Relaxed surfaces of ScAl3Se6 (P-31c)

Miller indices refer to the conventional cell with roughly a = 11.0 Å, c = 6.1 Å. A slab's termination, or an adsorbate's site, needn't be the most stable one. Unless it was free, the lattice is the bulk crystal's, which may come from another functional.

A (21-31) slab (24 Al, 8 Sc and 48 Se atoms), relaxed in r2SCAN:
80
Lattice="12.74 0 0 -0.9948 16.5503 0 0 0 26.2438" pbc="T T F"
Se 11.752 15.904 7.207
Se 10.347 2.243 7.397
Al 12.578 1.556 7.576
Se 0.499 12.11 7.897
Se 6.774 15.913 7.976
Se 1.709 8.23 8.061
Sc 9.328 16.059 8.275
Al 6.552 1.207 8.48
Se 3.814 5.508 8.522
Se 11.188 6.037 8.53
Al 0.226 9.906 8.508
Se 4.246 1.284 8.565
Se 7.193 3.5 8.637
Se 9.197 13.361 8.614
Sc 1.144 5.91 8.926
Se 0.854 3.109 9.002
Al 11.222 3.695 9.073
Al 11.233 12.175 9.097
Al 4.819 3.444 9.25
Se 10.691 9.767 9.176
Se 7.756 6.522 10.556
Al 10.121 6.036 10.684
Se 10.018 16.437 10.821
Al 3.79 5.84 10.91
Al 9.546 14.035 10.901
Se 10.298 3.701 11.273
Sc 7.539 3.882 11.291
Se 11.491 12.785 11.447
Se 1.408 5.859 11.539
Se 1.013 10.081 11.597
Se 4.828 3.844 11.654
Se 4.414 8.02 11.662
Se 8.248 10.311 11.745
Se 7.104 1.18 11.782
Sc 10.962 10.142 11.823
Al 2.08 8.05 12.225
Al 8.059 16.422 12.187
Al 8.419 7.969 12.34
Se 7.584 14.062 12.269
Se 10.777 7.464 12.48
Se 4.87 10.852 13.764
Al 7.229 10.347 13.903
Se 8.063 4.254 13.974
Al 0.828 10.267 14.019
Al 7.588 1.894 14.057
Sc 4.685 8.175 14.42
Se 9.539 0.587 14.462
Se 7.4 8.005 14.499
Se 1.894 8.236 14.647
Se 11.234 10.297 14.582
Se 10.82 14.472 14.59
Se 1.5 12.457 14.705
Se 4.157 5.531 14.797
Sc 8.109 14.434 14.953
Se 5.35 14.616 14.971
Al 6.102 4.282 15.343
Al 11.858 12.477 15.334
Se 5.629 1.879 15.423
Al 5.526 12.281 15.56
Se 7.892 11.794 15.688
Al 10.828 14.873 16.994
Al 4.414 6.141 17.147
Se 4.957 8.55 17.068
Al 4.426 14.621 17.17
Se 2.053 15.207 17.242
Sc 1.763 12.407 17.318
Se 6.451 4.955 17.629
Se 8.454 14.816 17.607
Se 12.397 0.482 17.679
Al 2.681 8.41 17.736
Se 4.459 12.279 17.714
Se 11.833 12.808 17.722
Al 10.09 0.559 17.763
Sc 6.32 2.257 17.968
Se 1.199 10.087 18.183
Se 8.874 2.403 18.268
Se 2.409 6.206 18.346
Al 4.064 0.21 18.668
Se 5.301 16.073 18.847
Se 3.896 2.412 19.037

A (21-31) slab (24 Al, 8 Sc and 48 Se atoms), relaxed in r2SCAN:
80
Lattice="12.74 0 0 -0.9948 16.5503 0 0 0 27.3594" pbc="T T F"
Se 12.017 9.075 7.276
Se 8.966 15.429 7.645
Se 6.401 1.191 7.683
Se 1.508 0.41 7.78
Se 1.117 5.303 8.062
Al 0.71 7.527 8.161
Al 6.974 16.117 8.378
Sc 4.001 0.325 8.548
Se 3.04 14.469 9.127
Al 0.727 14.752 9.146
Se -0.286 12.453 9.153
Al -0.236 9.931 9.419
Se 10.816 1.981 9.496
Al 0.386 1.306 9.768
Se 1.593 8.517 10.13
Al 6.557 1.457 10.177
Sc 9.478 15.891 10.24
Sc 1.24 5.688 10.634
Se 3.998 5.724 10.644
Se 11.188 5.855 10.679
Se 6.694 15.996 10.705
Se 7.284 3.597 10.812
Se 4.256 1.418 10.903
Se 8.898 13.338 10.862
Se -0.57 15.7 10.881
Se 10.696 9.876 11.031
Al 10.993 12.254 11.033
Se 1.02 3.013 11.344
Al 11.382 3.52 11.266
Al 4.946 3.7 11.411
Al 10.14 5.949 12.824
Se 7.767 6.447 12.843
Se 9.865 16.506 12.91
Al 3.786 5.93 13.045
Al 9.609 14.099 13.031
Se 11.612 12.815 13.308
Se 10.299 3.608 13.436
Se 1.414 5.915 13.446
Sc 7.551 3.82 13.62
Se 1.038 10.059 13.568
Sc 11.043 10.138 13.739
Se 4.815 3.899 13.791
Se 4.44 8.043 13.913
Se 8.294 10.35 13.923
Se 6.982 1.143 14.051
Al 2.067 8.028 14.314
Al 7.989 16.409 14.329
Se 7.734 14.003 14.45
Se 10.827 7.511 14.516
Al 8.453 8.009 14.535
Al 0.908 10.259 15.948
Se 4.833 10.945 16.016
Al 7.211 10.438 16.093
Al 7.601 1.704 16.326
Se 7.897 4.082 16.328
Se 9.695 0.62 16.498
Se 11.31 10.361 16.547
Se 1.597 12.54 16.456
Se 5.429 14.809 16.479
Se 7.406 8.103 16.681
Se 1.855 8.234 16.715
Sc 4.613 8.27 16.725
Se 10.905 14.512 16.654
Sc 8.12 14.617 17.119
Se 4.261 5.441 17.23
Al -0.703 12.501 17.182
Al 5.467 12.652 17.591
Al 6.09 4.027 17.94
Se 7.778 11.977 17.864
Se 6.14 1.505 18.207
Al 4.132 15.756 18.214
Se 1.819 16.04 18.233
Sc 1.853 13.633 18.811
Al 10.625 14.391 18.982
Al 5.144 6.431 19.198
Se 4.737 8.655 19.297
Se 4.345 13.548 19.58
Se -0.547 12.767 19.676
Se 8.632 15.079 19.715
Se 6.576 4.883 20.084

A (3-1-21) slab (24 Al, 8 Sc and 48 Se atoms), relaxed in r2SCAN:
80
Lattice="12.74 0 0 0.9948 16.5503 0 0 0 29.1613" pbc="T T F"
Se 1.141 16.385 7.835
Se 6.778 3.689 8.096
Se 3.567 1.175 8.278
Se 12.784 3.97 8.624
Se 2.515 10.796 8.574
Se 0.473 7.312 8.835
Al 12.612 1.686 9.043
Al 5.339 2.257 9.205
Al 1.19 9.29 9.725
Sc 3.027 16.236 9.717
Al 7.487 3.925 10.306
Sc 11.678 5.927 10.3
Al 1.991 11.944 10.534
Se 3.504 4.495 10.57
Al 1.293 3.654 10.694
Se 1.464 14.25 10.818
Se 9.78 4.07 11.041
Se 0.695 1.421 11.281
Se 6.396 1.971 11.327
Se 10.101 7.855 11.316
Se 12.807 10.639 11.343
Se 6.603 5.842 11.528
Se 5.001 15.412 11.508
Se 3.079 8.279 11.73
Al 2.555 6.011 12.199
Al 8.871 5.963 12.227
Se 3.692 11.698 12.281
Se 0.338 5.132 12.382
Al 3.234 14.03 12.407
Sc 5.157 3.866 12.771
Sc 1.74 10.165 13.367
Al 10.672 8.091 13.638
Al 4.69 16.434 13.641
Se 6.5 8.897 13.668
Al 4.316 7.965 13.84
Se 3.307 2.222 13.975
Se 3.736 5.7 14.268
Se 9.481 6.178 14.534
Se 2.846 15.116 14.508
Se 12.88 8.241 14.551
Se 9.693 10.075 14.61
Se 13.092 12.138 14.628
Se 6.987 3.201 14.653
Se 6.096 12.616 14.893
Se 6.526 16.095 15.186
Al 5.516 10.351 15.322
Al 5.143 1.883 15.521
Se 3.333 9.419 15.493
Al 11.9 10.226 15.523
Sc 8.092 8.151 15.794
Sc 4.676 14.45 16.391
Al 6.599 4.286 16.754
Se 9.495 13.184 16.779
Se 6.141 6.618 16.88
Al 0.961 12.353 16.934
Al 7.278 12.305 16.962
Se 6.753 10.037 17.431
Se 3.23 12.474 17.634
Se 4.832 2.904 17.654
Se 9.765 7.678 17.819
Se 12.471 10.462 17.845
Se 3.436 16.346 17.834
Se 8.143 0.345 17.88
Se 12.793 14.247 18.121
Se 8.369 4.066 18.343
Al 8.539 14.662 18.467
Al 7.842 6.372 18.627
Se 6.329 13.821 18.591
Sc 10.894 12.39 18.861
Al 2.346 14.391 18.855
Sc 6.805 2.08 19.445
Al 8.642 9.026 19.436
Al 4.493 16.059 19.956
Al 8.966 0.08 20.118
Se 9.359 11.005 20.327
Se 9.789 14.347 20.537
Se 7.318 7.521 20.587
Se 5.271 0.591 20.883
Se 3.054 14.627 21.066
Se 8.692 1.931 21.326

A (10-10) slab (12 Al, 4 Sc and 24 Se atoms), relaxed in r2SCAN with the first 20 atoms held:
40
Lattice="6.1263 0 0 0 11.1704 0 0 0 32.4794" pbc="T T F"
Se 2.955 2.343 11.783
Se 0.108 8.827 11.783
Sc 1.532 0 11.957
Se 6.018 4.564 13.065
Se 3.172 6.606 13.065
Al 4.595 2.651 13.488
Al 4.595 8.519 13.488
Al 1.532 2.934 13.651
Al 1.532 8.236 13.651
Se 0.108 1.021 14.073
Se 2.955 10.149 14.073
Sc 4.595 5.585 15.182
Se 3.172 3.242 15.356
Se 6.018 7.928 15.356
Se 6.018 4.263 17.124
Se 3.172 6.907 17.124
Al 1.532 5.585 18.243
Al 4.595 5.585 18.569
Se 2.955 4.263 19.689
Se 0.108 6.907 19.689
Se 3.153 1.317 7.521
Se 6.037 9.853 7.521
Al 1.532 0 8.618
Al 4.595 0 8.86
Se 0.083 1.306 10.112
Se 2.98 9.864 10.112
Se 0.018 3.295 21.428
Se 3.045 7.876 21.428
Sc 1.532 5.585 21.536
Se 3.047 1.104 22.511
Se 0.017 10.066 22.511
Al 4.487 2.991 23.086
Al 4.702 8.179 23.086
Al 1.408 2.691 23.277
Al 1.655 8.479 23.277
Se 2.861 4.544 23.806
Se 0.202 6.626 23.806
Sc 4.595 0 24.252
Se 5.871 2.213 24.98
Se 3.318 8.958 24.98

A (20-21) slab (18 Al, 6 Sc and 36 Se atoms), relaxed in r2SCAN:
60
Lattice="11.1704 0 0 5.5852 15.6111 0 0 0 26.9455" pbc="T T F"
Se 15.163 14.985 7.556
Se 7.771 2.998 8.405
Se 6.689 6.22 8.487
Se 7.614 14.093 8.616
Se 7.067 10.252 8.718
Al 8.364 0.765 8.801
Al 2.578 0.625 8.94
Se 0.802 2.12 9.196
Al 6.15 8.251 9.368
Sc 5.61 4.214 9.605
Sc 5.426 14.971 9.779
Se 4.437 1.683 9.885
Se 3.182 5.306 10.034
Al 5.731 10.886 10.535
Al 2.515 3.053 10.577
Se 15.408 12.741 10.728
Al 8.45 2.939 10.761
Se 4.367 8.842 10.811
Se 8.719 0.606 11.114
Se 10.08 4.622 11.208
Se 6.555 3.822 12.027
Se 7.928 7.81 12.132
Se 6.823 15.11 12.278
Al 2.926 5.499 12.426
Al 8.225 5.481 12.465
Se 6.922 11.13 12.647
Al 5.561 13.104 12.716
Se 2.345 3.21 12.951
Se 12.195 6.867 13.004
Sc 5.576 8.858 13.213
Sc 11.179 4.38 13.733
Se 4.56 6.371 13.941
Se 14.41 10.029 13.994
Al 11.195 0.134 14.229
Se 9.834 2.108 14.298
Al 13.829 7.739 14.52
Al 8.531 7.757 14.481
Se 15.517 13.739 14.667
Se 8.827 5.429 14.814
Se 10.201 9.417 14.919
Se 6.676 8.617 15.737
Se 8.036 12.632 15.831
Se 12.388 4.396 16.134
Se 1.347 0.498 16.217
Al 8.306 10.299 16.185
Al 11.025 2.352 16.41
Al 14.241 10.186 16.369
Se 13.573 7.932 16.911
Se 12.319 11.555 17.06
Sc 5.745 13.878 17.166
Sc 11.145 9.025 17.341
Al 10.606 4.987 17.578
Se 4.783 11.118 17.749
Al 14.178 12.613 18.005
Al 8.391 12.473 18.144
Se 9.689 2.986 18.227
Se 14.727 14.757 18.33
Se 10.066 7.018 18.458
Se 8.984 10.24 18.541
Se 7.178 13.865 19.39
